Relaxed point defects in Bi2ZrO5 (Pnma)

Each is one defect in a periodic cell, named by the atoms that it adds and removes. Nearby atoms may have rearranged, and its site needn't be the most stable one. Unless it was free, the lattice is the bulk crystal's, which may come from another functional.

One Zr vacancy (Bi32O80Zr15, net moment 2 μB), relaxed in r2SCAN:
127
Lattice="0 0 -12.5603 -9.943 6.8454 -6.2801 19.8861 0 25.1206" pbc="T T T"
Bi -8.399 6.708 -12.563
Zr -4.867 5.005 -12.017
O -4.132 3.124 -11.591
O -6.872 5.274 -11.621
O -1.686 1.652 -10.469
O 0.941 0.288 -10.402
O -2.034 5.003 -10.353
O -4.805 4.899 -9.806
Bi -3.205 3.077 -9.609
Bi -3.236 6.439 -9.205
Zr 0.022 1.681 -8.974
O -0.747 3.609 -8.436
O 2.014 1.756 -8.342
O -5.685 6.636 -7.321
O -3.137 5.153 -7.182
O -0.097 1.665 -6.725
Bi -8.272 6.484 -6.64
Bi -1.612 3.731 -6.46
Bi 1.846 3.209 -6.106
Zr -4.907 5.219 -5.892
O 0.043 5.134 -5.779
O -4.19 3.203 -5.335
O 2.893 1.547 -5.235
O -6.942 5.435 -5.204
O 0.8 0.153 -4.187
O -1.777 1.685 -4.16
O -2.082 5.157 -4.16
O 0.822 3.241 -4.087
O -4.864 5.087 -3.608
Zr 0.042 5.168 -3.581
Bi 3.295 0.377 -3.413
Bi -3.31 3.121 -3.378
Bi 3.247 3.712 -2.943
Bi -3.183 6.472 -2.893
Zr -0.02 1.695 -2.802
O 4.883 1.779 -2.731
O 1.817 5.267 -2.287
O -0.85 6.64 -2.271
O 2.02 1.66 -2.195
O -0.825 3.642 -2.247
O 4.135 6.635 -1.058
O 7.035 1.734 -1.043
O 4.101 3.614 -0.96
O -3.224 5.204 -1.006
O -0.133 1.771 -0.547
Zr 4.963 1.672 -0.446
Bi -1.644 3.681 -0.277
Bi 1.632 6.593 -0.068
Bi 8.185 0.382 0.222
Bi 1.725 3.16 0.223
Zr 4.941 5.177 0.364
O 0.081 5.026 0.512
O 3.205 1.645 0.873
O 5.813 3.264 0.862
O 5.835 0.265 0.975
O 2.916 5.108 0.991
O -3.962 6.757 1.148
O 10.791 0.231 2.08
O 8.218 1.752 2.062
O 0.899 3.198 2.213
O 7.786 4.975 2.157
O 5.022 5.131 2.617
Bi 3.002 0.23 2.7
Zr 0.035 5.147 2.727
Bi 6.744 3.165 2.817
Bi 3.27 3.676 3.381
Bi 6.661 6.466 3.397
Zr 9.923 1.669 3.531
O 1.878 5.194 3.901
O 9.017 3.563 3.975
O -0.783 6.639 4.067
O 11.974 1.697 4.159
O 7.261 1.752 5.146
O 4.398 0.12 5.207
O 6.663 5.111 5.151
O 4.121 6.667 5.209
O 3.952 3.81 5.339
O 4.708 1.27 5.498
O 9.957 1.756 5.795
Bi 8.057 3.61 6.004
Bi 1.717 6.673 6.263
Bi 8.006 0.343 6.549
Bi 11.536 3.117 6.471
Zr 4.948 5.132 6.618
O 10.11 5.181 6.841
O 13.036 1.582 7.114
O 6.015 3.413 7.134
O 2.909 5.176 7.36
O 10.786 0.19 8.368
O 8.146 1.653 8.416
O 7.924 5.156 8.426
O 10.772 3.191 8.468
O 5.039 5.08 8.953
Zr 9.983 5.165 8.985
Bi 6.647 3.157 9.122
Bi 13.173 0.243 9.32
Bi 13.257 3.678 9.601
Bi 6.741 6.455 9.664
Zr 9.945 1.663 9.792
O 14.851 1.744 9.899
O 11.878 5.295 10.154
O 9.179 3.634 10.319
O 9.137 6.632 10.335
O 11.972 1.704 10.427
O 16.963 1.712 11.523
O 6.724 5.199 11.524
O 14.127 3.658 11.596
Zr 14.884 1.647 12.127
O 9.883 1.792 12.069
Bi 8.236 3.714 12.249
Bi 18.116 0.354 12.794
Bi 11.641 3.224 12.765
O 9.997 5.069 13.109
O 15.754 0.173 13.438
O 13.061 1.627 13.38
O 10.831 3.213 14.762
Zr 9.925 5.112 15.319
Bi 13.218 0.243 15.676
Bi 13.236 3.658 15.984
O 14.759 1.85 16.263
O 9.096 6.623 16.591
O 11.621 5.134 16.684
O 16.942 1.707 17.826
O 14.013 3.695 17.982
Zr 14.841 1.705 18.467
Bi 18.034 0.39 19.101
O 15.714 0.213 19.763

One interstitial Ni atom (Bi32NiO80Zr16, charge +2), loosely relaxed in r2SCAN:
129
Lattice="0 0 -12.5603 9.943 6.8454 -6.2801 9.943 -6.8454 -6.2801" pbc="T T T"
Bi 16.767 -0.188 -21.891
O 14.858 1.811 -21.511
O 19.055 -0.209 -20.972
O 14.054 -0.178 -19.931
O 16.948 1.713 -19.871
O 13.972 -3.163 -19.785
O 14.001 3.615 -19.763
O 16.73 -1.66 -19.712
Bi 11.664 -0.27 -19.269
Zr 14.904 1.691 -19.271
Bi 18.165 0.277 -18.711
Bi 11.6 -3.608 -18.647
Bi 11.584 3.221 -18.627
Zr 14.93 -1.693 -18.487
O 9.984 -1.713 -18.351
O 10.009 5.031 -18.338
O 13.063 1.606 -18.011
O 12.862 -1.566 -17.852
O 15.679 0.227 -17.861
O 10.785 0.218 -16.65
O 7.929 5.11 -16.713
O 10.785 -3.597 -16.62
O 7.947 -1.58 -16.595
O 10.799 3.201 -16.593
O 8.133 -5.218 -16.539
O 8.152 1.496 -16.457
O 14.95 -1.693 -16.245
Bi 13.084 0.26 -16.234
Zr 9.993 5.154 -16.067
Zr 10.012 -1.681 -16.029
Bi 6.717 -3.617 -15.874
Bi 6.704 3.23 -15.813
Bi 6.559 -0.186 -15.592
Bi 16.526 -0.205 -15.631
Bi 13.283 -3.256 -15.538
Bi 13.248 3.618 -15.449
Zr 9.949 -5.173 -15.303
Zr 9.978 1.673 -15.226
O 4.816 1.826 -15.235
O 14.902 1.811 -15.224
O 11.914 -1.671 -14.881
O 12.018 -5.131 -14.671
O 9.128 -3.206 -14.742
O 19.095 -0.178 -14.671
O 12.049 1.655 -14.655
O 9.114 3.614 -14.714
O 11.786 5.239 -14.747
O 9.467 -0.253 -14.416
O 4.004 -0.184 -13.596
O 14.437 -0.243 -13.579
O 17.035 1.701 -13.605
O 14.206 -3.222 -13.531
O 6.844 1.787 -13.548
O 14.131 3.626 -13.457
O 16.865 -1.62 -13.412
O 6.697 -1.577 -13.342
O 9.875 -5.097 -13.051
Bi 12.337 -0.285 -13.06
Zr 4.771 1.749 -13.012
Zr 15.041 1.738 -12.957
O 9.905 1.802 -13.014
Bi 8.219 -3.148 -12.76
Bi 1.739 -0.202 -12.677
Bi 8.223 3.655 -12.712
Ni 9.949 0.002 -12.55
Bi 18.207 0.177 -12.517
Bi 11.653 -3.661 -12.391
Bi 11.662 3.147 -12.339
O 9.978 -1.797 -12.086
Zr 4.864 -1.738 -12.143
Zr 15.117 -1.746 -12.102
Bi 7.554 0.279 -12.084
O 10.012 5.1 -12.062
O 3.027 1.627 -11.691
O 13.191 1.574 -11.738
O 5.737 -3.635 -11.63
O 13.043 -1.771 -11.576
O 5.683 3.217 -11.58
O 2.856 -1.701 -11.505
O 5.463 0.248 -11.535
O 15.849 0.191 -11.493
O 10.416 0.258 -10.686
O 8.102 -5.24 -10.353
O 10.762 -3.605 -10.393
O 7.833 -1.62 -10.45
O 0.815 0.186 -10.4
O 10.755 3.224 -10.356
O 7.872 5.153 -10.432
O 7.974 1.668 -10.242
O 4.997 -1.784 -9.87
O 15.069 -1.831 -9.879
Zr 9.893 -1.665 -9.87
Zr 9.925 5.179 -9.801
Bi 6.652 -3.642 -9.646
Bi 13.358 0.264 -9.609
Bi 6.606 3.23 -9.567
Bi 3.289 0.201 -9.512
Bi 13.203 -3.184 -9.3
Bi 13.176 3.68 -9.223
Zr 9.895 -5.137 -9.051
Zr 9.86 1.686 -9.092
Bi 6.712 -0.291 -8.92
O 4.929 1.687 -8.879
O 11.733 -1.514 -8.652
O 9.078 -3.193 -8.516
O 11.932 1.557 -8.534
O 9.085 3.601 -8.488
O 11.741 5.235 -8.536
O 11.958 -5.104 -8.401
O 9.111 -0.209 -8.426
O 7.026 1.584 -7.263
O 4.214 -0.226 -7.246
O 6.813 -1.6 -7.11
O 9.879 -5.012 -6.777
O 9.901 1.727 -6.769
Zr 4.967 1.686 -6.624
Bi 8.296 -3.215 -6.473
Bi 8.272 3.6 -6.455
Bi 1.708 -0.294 -6.416
Bi 8.323 0.258 -5.963
Zr 4.977 -1.686 -5.839
O 3.159 1.669 -5.375
O 5.9 -3.605 -5.343
O 5.922 3.171 -5.327
O 2.927 -1.707 -5.236
O 5.793 0.186 -5.167
O 0.822 0.215 -4.131
O 5.021 -1.807 -3.605
Bi 3.133 0.254 -3.275

One interstitial Ni atom (Bi32NiO80Zr16, charge +4, atomic moments summing to 3.7 μB), loosely relaxed in r2SCAN:
129
Lattice="0 0 -12.5603 9.943 6.8454 -6.2801 9.943 -6.8454 -6.2801" pbc="T T T"
Bi 16.686 -0.007 -22.126
O 14.834 1.712 -21.442
O 19.043 -0.202 -21.031
O 14.022 -3.185 -19.861
O 16.982 1.704 -19.896
O 14.087 -0.227 -19.798
O 14.08 3.637 -19.786
O 16.789 -1.74 -19.66
Zr 14.9 1.703 -19.233
Bi 18.173 0.044 -18.957
Bi 11.647 -3.421 -18.751
Bi 11.723 -0.021 -18.733
Bi 11.72 3.395 -18.711
Zr 14.945 -1.747 -18.465
O 10.011 -1.697 -18.311
O 10.015 5.098 -18.311
O 13.088 1.692 -17.989
O 15.768 0.192 -17.892
O 12.885 -1.733 -17.791
O 10.796 -3.634 -16.685
O 7.885 -1.693 -16.736
O 10.802 0.201 -16.667
O 10.814 3.216 -16.651
O 7.889 5.112 -16.741
O 8.116 -5.15 -16.623
O 8.088 1.689 -16.515
O 15.023 -1.714 -16.184
Zr 9.996 -1.741 -16.093
Zr 9.998 5.159 -16.093
Bi 6.744 -3.444 -15.864
Bi 16.644 0.048 -15.852
Bi 6.632 -0.027 -15.77
Bi 6.639 3.418 -15.793
Bi 13.244 -3.43 -15.614
Bi 13.193 -0.006 -15.593
Bi 13.195 3.455 -15.572
Zr 9.95 -5.144 -15.361
O 4.892 1.715 -15.262
Zr 9.957 1.705 -15.334
O 14.873 1.718 -15.181
O 11.824 -1.722 -14.86
O 11.83 5.166 -14.86
O 9.094 -3.238 -14.76
O 19.066 -0.187 -14.762
O 12.005 -5.142 -14.678
O 9.15 -0.248 -14.736
O 9.146 3.654 -14.747
O 12.023 1.704 -14.644
O 4.075 -0.248 -13.602
O 17.005 1.714 -13.629
O 14.076 -3.195 -13.516
O 16.769 -1.797 -13.479
O 14.056 -0.191 -13.511
O 14.05 3.614 -13.501
O 6.848 -1.679 -13.382
O 6.877 1.703 -13.41
O 9.881 -5.138 -13.097
Zr 4.716 1.701 -13.115
O 9.846 1.706 -13.135
Zr 14.942 1.712 -12.97
Bi 8.227 -3.477 -12.693
Bi 8.42 -0.175 -12.717
Bi 18.19 0.035 -12.703
Bi 8.409 3.589 -12.728
Bi 11.683 -3.433 -12.522
Bi 1.707 -0.044 -12.491
Bi 11.765 0.028 -12.44
Bi 11.756 3.389 -12.42
Zr 4.999 -1.686 -12.19
Zr 14.934 -1.713 -12.17
O 9.988 -1.687 -12.073
O 9.987 5.107 -12.074
O 3.018 1.698 -11.781
O 13.112 1.706 -11.673
O 5.832 -3.622 -11.623
O 15.811 0.188 -11.641
O 5.58 0.295 -11.556
O 2.942 -1.695 -11.512
O 12.861 -1.717 -11.525
Ni 6.832 1.684 -11.453
O 5.619 3.118 -11.538
O 8.121 -5.143 -10.361
O 10.807 -3.596 -10.422
O 7.886 -1.678 -10.403
O 0.845 0.204 -10.418
O 10.75 0.223 -10.38
O 10.76 3.208 -10.372
O 7.885 5.104 -10.405
O 8.045 1.736 -10.129
O 5.083 -1.725 -9.903
O 14.985 -1.692 -9.944
Zr 9.973 -1.693 -9.801
Zr 9.971 5.125 -9.798
Bi 6.695 -3.489 -9.589
Bi 13.119 -3.378 -9.387
Bi 3.312 0.034 -9.352
Bi 13.233 0.008 -9.294
Bi 13.23 3.435 -9.277
Zr 9.942 -5.134 -9.081
Bi 6.755 -0.245 -9.099
Bi 6.732 3.64 -9.138
Zr 9.97 1.71 -8.986
O 4.913 1.724 -8.806
O 11.791 -1.701 -8.585
O 11.791 5.145 -8.588
O 9.123 -3.229 -8.492
O 12.007 -5.133 -8.415
O 9.079 -0.193 -8.394
O 12.003 1.71 -8.353
O 9.092 3.626 -8.396
O 6.824 -1.611 -7.2
O 4.148 -0.225 -7.249
O 7.055 1.706 -7.237
O 9.853 -5.124 -6.818
O 9.9 1.714 -6.732
Zr 4.958 1.712 -6.635
Bi 8.247 -3.394 -6.445
Bi 1.738 0.001 -6.265
Bi 8.303 3.438 -6.258
Bi 8.305 0.062 -6.217
Zr 4.989 -1.705 -5.888
O 3.079 1.705 -5.48
O 5.873 -3.605 -5.373
O 5.797 0.194 -5.274
O 5.802 3.229 -5.287
O 2.917 -1.701 -5.249
O 0.861 0.181 -4.149
O 5.038 -1.745 -3.662
Bi 3.167 -0.024 -3.132

One interstitial Ni atom (Bi32NiO80Zr16), loosely relaxed in r2SCAN:
129
Lattice="0 0 -12.5603 9.943 6.8454 -6.2801 9.943 -6.8454 -6.2801" pbc="T T T"
Bi 16.631 -0.023 -22.072
O 14.834 1.705 -21.428
O 19.034 -0.222 -21.019
O 16.958 1.709 -19.861
O 14.064 -3.226 -19.806
O 16.595 -1.494 -19.803
O 13.99 -0.196 -19.785
O 13.994 3.613 -19.781
Zr 14.855 1.706 -19.221
Bi 18.138 0.013 -18.96
Bi 11.667 -0.02 -18.756
Bi 11.661 -3.446 -18.733
Bi 11.667 3.411 -18.74
Zr 14.9 -1.688 -18.475
O 10.008 -1.741 -18.302
O 10.007 5.145 -18.302
O 13.038 1.699 -17.978
O 12.844 -1.721 -17.805
O 15.704 0.23 -17.849
O 10.809 -3.635 -16.653
O 7.881 -1.709 -16.74
O 10.809 0.198 -16.691
O 10.816 3.221 -16.679
O 7.882 5.123 -16.739
O 8.13 -5.136 -16.577
O 8.08 1.704 -16.589
O 14.986 -1.732 -16.245
Zr 9.963 -1.705 -16.1
Zr 9.962 5.124 -16.1
Bi 6.692 -3.423 -15.808
Bi 6.666 0.004 -15.832
Bi 16.636 0.013 -15.812
Bi 6.671 3.393 -15.842
Bi 13.155 -3.413 -15.596
Bi 13.199 0.006 -15.631
Bi 13.198 3.433 -15.618
Zr 9.945 1.707 -15.355
Zr 9.903 -5.137 -15.333
O 4.886 1.709 -15.2
O 14.854 1.714 -15.179
O 11.794 -1.699 -14.854
O 11.794 5.132 -14.852
O 9.147 -0.178 -14.782
O 9.142 3.589 -14.788
O 11.988 -5.135 -14.656
O 9.086 -3.21 -14.745
O 19.036 -0.199 -14.747
O 12.036 1.71 -14.723
O 7.001 1.715 -13.678
O 16.973 1.713 -13.62
O 14.065 -3.22 -13.537
O 6.657 -1.916 -13.52
O 4.121 -0.204 -13.535
O 14.066 -0.217 -13.544
O 14.061 3.641 -13.539
O 16.756 -1.713 -13.433
O 9.833 -5.134 -13.101
O 10.105 1.708 -13.114
Zr 4.941 1.707 -12.982
Zr 14.887 1.712 -12.954
Bi 8.084 -0.102 -12.754
Bi 8.079 3.515 -12.759
Bi 8.192 -3.447 -12.687
Bi 18.147 0.022 -12.665
Bi 1.717 -0.008 -12.467
Bi 11.692 -0.029 -12.496
Bi 11.691 3.447 -12.483
Bi 11.651 -3.43 -12.448
Zr 4.958 -1.735 -12.196
Zr 14.928 -1.7 -12.187
O 10.034 -1.688 -12.008
O 10.037 5.119 -12.006
O 3.133 1.697 -11.717
O 13.078 1.707 -11.732
O 5.769 -3.652 -11.575
O 5.87 0.185 -11.637
O 15.759 0.209 -11.625
O 5.875 3.237 -11.638
O 12.874 -1.752 -11.516
O 2.902 -1.701 -11.526
Ni 9.222 1.71 -11.494
O 7.884 -1.685 -10.465
O 7.884 5.113 -10.463
O 10.793 -3.625 -10.38
O 0.86 0.207 -10.382
O 10.81 0.239 -10.357
O 10.82 3.195 -10.351
O 8.08 -5.137 -10.294
O 5.042 -1.695 -9.964
O 14.989 -1.688 -9.957
O 8.098 1.709 -10.04
Zr 9.96 -1.691 -9.813
Zr 9.96 5.126 -9.813
Bi 6.691 -3.445 -9.541
Bi 6.645 -0.044 -9.492
Bi 6.645 3.455 -9.5
Bi 13.167 -3.406 -9.331
Bi 3.211 0.006 -9.326
Bi 13.185 0.007 -9.33
Bi 13.183 3.438 -9.318
Zr 9.914 -5.131 -9.035
O 4.906 1.715 -8.91
Zr 9.968 1.713 -8.883
O 11.801 -1.713 -8.581
O 11.803 5.149 -8.58
O 9.088 -3.215 -8.478
O 11.987 -5.129 -8.389
O 9.156 -0.219 -8.398
O 9.152 3.649 -8.407
O 12.024 1.717 -8.328
O 4.127 -0.202 -7.26
O 7.019 1.713 -7.292
O 6.811 -1.679 -7.155
O 9.861 -5.122 -6.813
Zr 4.938 1.713 -6.685
O 9.867 1.722 -6.728
Bi 8.208 -3.404 -6.4
Bi 8.205 0.008 -6.359
Bi 8.209 3.455 -6.373
Bi 1.707 0.003 -6.177
Zr 4.985 -1.714 -5.907
O 5.818 -3.623 -5.351
O 3.109 1.709 -5.432
O 5.795 0.211 -5.316
O 5.795 3.221 -5.323
O 2.931 -1.671 -5.237
O 0.847 0.213 -4.103
O 5.047 -1.725 -3.679
Bi 3.222 0.006 -3.062

One interstitial Ni atom (Bi32NiO80Zr16, charge +1, atomic moments summing to 1 μB), loosely relaxed in r2SCAN:
129
Lattice="0 0 -12.5603 9.943 6.8454 -6.2801 9.943 -6.8454 -6.2801" pbc="T T T"
Bi 16.678 0.005 -22.079
O 14.845 1.716 -21.432
O 19.046 -0.217 -21.004
O 16.971 1.685 -19.863
O 14.081 -3.233 -19.786
O 14.077 -0.233 -19.827
O 14.015 3.604 -19.763
O 16.75 -1.684 -19.715
Zr 14.88 1.689 -19.217
Bi 18.212 0.018 -18.922
Bi 11.664 -0.065 -18.771
Bi 11.675 -3.498 -18.702
Bi 11.67 3.367 -18.69
Zr 14.913 -1.722 -18.439
O 10.021 -1.744 -18.301
O 10.028 5.124 -18.283
O 13.062 1.65 -17.973
O 15.727 0.189 -17.861
O 12.868 -1.72 -17.798
O 7.889 -1.709 -16.742
O 10.811 0.2 -16.69
O 7.891 5.131 -16.731
O 8.129 -5.167 -16.573
O 10.812 -3.64 -16.644
O 8.079 1.713 -16.555
O 10.801 3.218 -16.632
O 14.991 -1.755 -16.225
Zr 9.972 -1.708 -16.1
Zr 9.972 5.137 -16.078
Bi 6.693 -3.414 -15.823
Bi 6.668 0.007 -15.821
Bi 16.657 0.01 -15.801
Bi 6.681 3.398 -15.82
Bi 13.206 0.05 -15.676
Bi 13.18 -3.372 -15.561
Bi 13.205 3.474 -15.583
Zr 9.924 -5.139 -15.326
Zr 9.941 1.703 -15.335
O 4.905 1.709 -15.176
O 14.87 1.733 -15.181
O 11.805 -1.664 -14.845
O 9.136 -0.202 -14.782
O 11.798 5.147 -14.832
O 9.097 -3.224 -14.743
O 19.042 -0.184 -14.739
O 12.044 1.695 -14.712
O 9.091 3.611 -14.743
O 11.994 -5.139 -14.642
O 7.032 1.721 -13.619
O 16.986 1.711 -13.621
O 14.088 -3.207 -13.52
O 6.697 -1.881 -13.507
O 4.125 -0.208 -13.519
O 14.075 -0.203 -13.539
O 14.062 3.645 -13.522
O 16.77 -1.693 -13.414
O 9.846 -5.14 -13.084
O 10.075 1.71 -13.138
Zr 4.966 1.695 -12.958
Zr 14.904 1.718 -12.955
Bi 8.095 -0.197 -12.769
Bi 8.212 -3.485 -12.683
Bi 18.167 0.056 -12.656
Bi 8.097 3.535 -12.738
Bi 11.753 -0.041 -12.572
Bi 1.736 -0.057 -12.468
Bi 11.703 3.446 -12.456
Bi 11.655 -3.427 -12.424
Zr 4.963 -1.741 -12.176
Zr 14.944 -1.689 -12.175
O 10.038 -1.713 -12.024
O 10.016 5.14 -12.015
O 3.142 1.679 -11.695
O 13.075 1.701 -11.748
O 5.797 -3.659 -11.586
O 5.876 0.169 -11.622
O 15.777 0.225 -11.602
O 5.887 3.218 -11.607
O 2.914 -1.707 -11.507
O 12.876 -1.733 -11.526
Ni 9.342 1.545 -11.433
O 7.889 -1.666 -10.472
O 10.807 -3.613 -10.368
O 0.867 0.203 -10.374
O 10.644 0.331 -10.449
O 7.898 5.109 -10.443
O 8.095 -5.152 -10.304
O 10.816 3.229 -10.335
O 8.106 1.717 -10.045
O 5.052 -1.722 -9.949
O 14.972 -1.671 -9.941
Zr 9.961 -1.67 -9.821
Zr 9.972 5.146 -9.796
Bi 6.697 -3.448 -9.546
Bi 6.657 -0.041 -9.481
Bi 6.66 3.452 -9.472
Bi 13.182 -3.373 -9.306
Bi 3.222 0.044 -9.326
Bi 13.257 0.032 -9.341
Bi 13.18 3.467 -9.283
Zr 9.932 -5.12 -9.032
O 4.906 1.723 -8.894
Zr 9.969 1.74 -8.832
O 11.801 -1.648 -8.626
O 9.091 -3.197 -8.495
O 11.808 5.169 -8.546
O 12.001 -5.122 -8.379
O 9.165 -0.202 -8.374
O 9.158 3.662 -8.378
O 12.021 1.709 -8.329
O 7.032 1.725 -7.275
O 6.816 -1.66 -7.151
O 4.124 -0.191 -7.241
O 9.874 -5.095 -6.815
Zr 4.953 1.721 -6.668
O 9.889 1.728 -6.686
Bi 8.225 -3.371 -6.419
Bi 8.207 0.033 -6.341
Bi 8.21 3.49 -6.344
Bi 1.757 0.002 -6.177
Zr 4.996 -1.706 -5.899
O 5.834 -3.618 -5.355
O 3.13 1.711 -5.41
O 5.805 0.216 -5.301
O 5.806 3.238 -5.308
O 2.936 -1.68 -5.224
O 0.864 0.218 -4.093
O 5.06 -1.736 -3.674
Bi 3.233 0.038 -3.049

One interstitial Ni atom (Bi32NiO80Zr16, charge +3, atomic moments summing to 0.9 μB), loosely relaxed in r2SCAN:
129
Lattice="0 0 -12.5603 9.943 6.8454 -6.2801 9.943 -6.8454 -6.2801" pbc="T T T"
Bi 16.774 -0.181 -21.899
O 14.857 1.813 -21.51
O 19.048 -0.209 -20.982
O 14.054 -0.185 -19.936
O 16.955 1.712 -19.879
O 13.966 -3.168 -19.788
O 14.011 3.619 -19.762
O 16.734 -1.662 -19.724
Bi 11.651 -0.271 -19.262
Zr 14.904 1.687 -19.275
Bi 18.162 0.266 -18.718
Bi 11.61 -3.61 -18.634
Bi 11.583 3.214 -18.627
Zr 14.93 -1.695 -18.495
O 9.993 -1.729 -18.35
O 10.014 5.032 -18.331
O 13.067 1.606 -18.018
O 12.859 -1.574 -17.855
O 15.683 0.22 -17.868
O 10.785 0.214 -16.656
O 7.926 5.099 -16.712
O 10.801 -3.59 -16.602
O 7.956 -1.572 -16.587
O 10.814 3.197 -16.585
O 8.132 -5.218 -16.545
O 8.157 1.501 -16.458
O 14.96 -1.715 -16.25
Bi 13.096 0.253 -16.236
Zr 9.996 5.155 -16.069
Zr 10.012 -1.683 -16.028
Bi 6.715 -3.616 -15.879
Bi 6.707 3.248 -15.82
Bi 6.556 -0.179 -15.588
Bi 16.548 -0.208 -15.65
Bi 13.285 -3.246 -15.516
Bi 13.25 3.62 -15.445
Zr 9.948 -5.17 -15.3
Zr 9.978 1.677 -15.241
O 4.819 1.83 -15.22
O 14.911 1.824 -15.218
O 11.927 -1.634 -14.85
O 12.015 -5.132 -14.654
O 9.128 -3.208 -14.739
O 19.082 -0.182 -14.678
O 9.127 3.611 -14.711
O 11.79 5.248 -14.75
O 12.059 1.607 -14.64
O 9.47 -0.249 -14.411
O 4.024 -0.188 -13.568
O 14.36 -0.239 -13.593
O 17.03 1.707 -13.612
O 14.192 -3.22 -13.506
O 6.865 1.73 -13.531
O 16.838 -1.614 -13.425
O 14.121 3.632 -13.448
O 6.726 -1.556 -13.318
O 9.876 -5.099 -13.05
Bi 12.328 -0.25 -13.051
Zr 4.779 1.747 -13.007
Zr 15.039 1.748 -12.964
O 9.913 1.793 -13.017
Bi 8.221 -3.172 -12.76
Bi 1.742 -0.204 -12.661
Bi 8.224 3.656 -12.714
Ni 9.945 0.002 -12.553
Bi 18.202 0.183 -12.528
Bi 11.654 -3.659 -12.391
Bi 11.663 3.171 -12.339
O 9.969 -1.788 -12.087
Zr 4.864 -1.749 -12.133
Zr 15.109 -1.746 -12.105
Bi 7.561 0.245 -12.079
O 10.011 5.1 -12.065
O 13.162 1.555 -11.765
O 3.054 1.623 -11.679
O 5.752 -3.639 -11.643
O 13.022 -1.723 -11.588
O 5.697 3.216 -11.605
O 2.859 -1.707 -11.498
O 5.536 0.245 -11.517
O 15.831 0.193 -11.52
O 10.41 0.255 -10.696
O 7.822 -1.582 -10.464
O 7.876 5.155 -10.451
O 8.096 -5.249 -10.353
O 10.749 -3.602 -10.398
O 0.828 0.19 -10.397
O 10.754 3.224 -10.36
O 7.96 1.634 -10.269
O 4.986 -1.801 -9.878
O 15.064 -1.838 -9.892
Zr 9.894 -1.668 -9.86
Zr 9.928 5.177 -9.804
Bi 6.649 -3.641 -9.652
Bi 13.36 0.248 -9.595
Bi 6.602 3.226 -9.589
Bi 3.274 0.209 -9.494
Bi 13.198 -3.203 -9.292
Bi 13.179 3.677 -9.22
Zr 9.862 1.687 -9.091
Zr 9.894 -5.138 -9.05
Bi 6.711 -0.277 -8.908
O 4.922 1.712 -8.874
O 11.727 -1.515 -8.654
O 9.065 -3.189 -8.525
O 11.922 1.55 -8.539
O 9.073 3.594 -8.508
O 11.744 5.237 -8.535
O 11.96 -5.096 -8.404
O 9.108 -0.207 -8.427
O 7.026 1.584 -7.261
O 4.212 -0.218 -7.242
O 6.811 -1.6 -7.103
O 9.874 -5.014 -6.785
O 9.891 1.739 -6.768
Zr 4.964 1.689 -6.617
Bi 8.299 -3.21 -6.475
Bi 8.265 3.607 -6.471
Bi 1.709 -0.279 -6.407
Bi 8.317 0.262 -5.952
Zr 4.979 -1.681 -5.836
O 3.154 1.67 -5.364
O 5.889 -3.609 -5.345
O 5.931 3.175 -5.325
O 2.922 -1.705 -5.229
O 5.797 0.193 -5.164
O 0.829 0.215 -4.128
O 5.022 -1.806 -3.603
Bi 3.127 0.245 -3.266
